Relaxed surfaces of ThVO4 (I41/amd)

Miller indices refer to the conventional cell with roughly a = 7.3 Å, c = 6.6 Å. A slab's termination, or an adsorbate's site, needn't be the most stable one. Unless it was free, the lattice is the bulk crystal's, which may come from another functional.

A (100) slab (24 O, 6 Th and 6 V atoms), relaxed in r2SCAN:
36
Lattice="6.6164 0 0 0 7.2797 0 0 0 25.5121" pbc="T T F"
O 0.491 1.82 7.895
O 6.124 5.46 7.894
O 4.543 0.515 9.034
V 5.802 1.82 9.014
O 4.543 3.125 9.034
O 2.073 4.155 9.033
V 0.814 5.46 9.013
O 2.073 6.765 9.033
Th 2.407 1.82 9.196
Th 4.209 5.46 9.196
O 0.365 1.82 10.44
O 6.251 5.46 10.44
O 2.902 1.82 11.448
O 3.714 5.46 11.448
O 5.332 0.513 12.756
Th 0.784 1.82 12.756
V 4.123 1.82 12.756
O 5.332 3.127 12.756
O 1.285 4.152 12.756
V 2.494 5.46 12.756
Th 5.833 5.46 12.756
O 1.285 6.767 12.756
O 2.902 1.82 14.064
O 3.714 5.46 14.064
O 0.365 1.82 15.072
O 6.251 5.46 15.073
Th 2.407 1.82 16.316
Th 4.209 5.46 16.316
O 4.543 0.515 16.478
V 5.802 1.82 16.498
O 4.543 3.125 16.478
O 2.073 4.155 16.479
V 0.814 5.46 16.499
O 2.073 6.765 16.479
O 0.491 1.82 17.618
O 6.124 5.46 17.618

A (310) slab (40 O, 10 Th and 10 V atoms), relaxed in r2SCAN:
60
Lattice="6.6164 0 0 -3.3082 11.5102 0 0 0 28.4576" pbc="T T F"
O 2.692 10.693 7.877
O 2.166 0.44 8.504
V -2.527 10.955 8.909
O 3.752 7.04 9.039
Th 0.783 10.839 9.169
O -1.331 9.61 9.433
O 1.189 8.662 9.69
V 2.461 7.412 10.101
O 2.809 3.585 10.217
Th -0.956 7.488 10.277
O 2.913 11.379 10.301
O 1.211 6.188 10.528
O -1.253 5.232 10.89
O 3.676 0.088 11.284
V 4.116 3.982 11.264
Th 0.894 4.053 11.436
O 3.63 7.866 11.454
O 5.39 2.74 11.625
O 1.269 1.833 12.18
O -0.428 8.203 12.408
V 2.475 0.569 12.539
Th 5.798 0.581 12.467
O 2.945 4.469 12.602
O -2.052 10.83 12.903
O 2.006 9.863 13.241
O 0.41 4.763 13.568
V 0.802 8.62 13.643
Th 4.076 8.634 13.649
O 3.706 1.032 13.724
O 2.016 7.384 14.06
O 4.601 6.428 14.398
O 6.22 1.269 14.733
V -0.801 5.192 14.815
Th 2.541 5.177 14.809
O -0.409 9.049 14.89
O 4.612 3.948 15.217
O 2.053 2.981 15.554
V 0.834 1.732 15.919
O 3.672 9.342 15.855
Th 4.128 1.72 15.99
O 0.429 5.608 16.05
O 2.04 0.469 16.278
O 1.227 11.071 16.832
O 2.987 5.946 17.004
Th -0.893 9.758 17.022
O -0.367 2.213 17.173
V 2.502 9.83 17.194
O 1.254 8.579 17.569
O -1.21 7.622 17.929
O 3.705 2.433 18.156
Th 0.957 6.324 18.181
O -2.808 10.226 18.241
V 4.157 6.399 18.357
O -1.187 5.149 18.768
O 1.332 4.201 19.025
Th -0.781 2.972 19.288
O 2.866 6.771 19.419
V 2.528 2.856 19.548
O 1.144 1.86 19.953
O 3.925 3.117 20.581
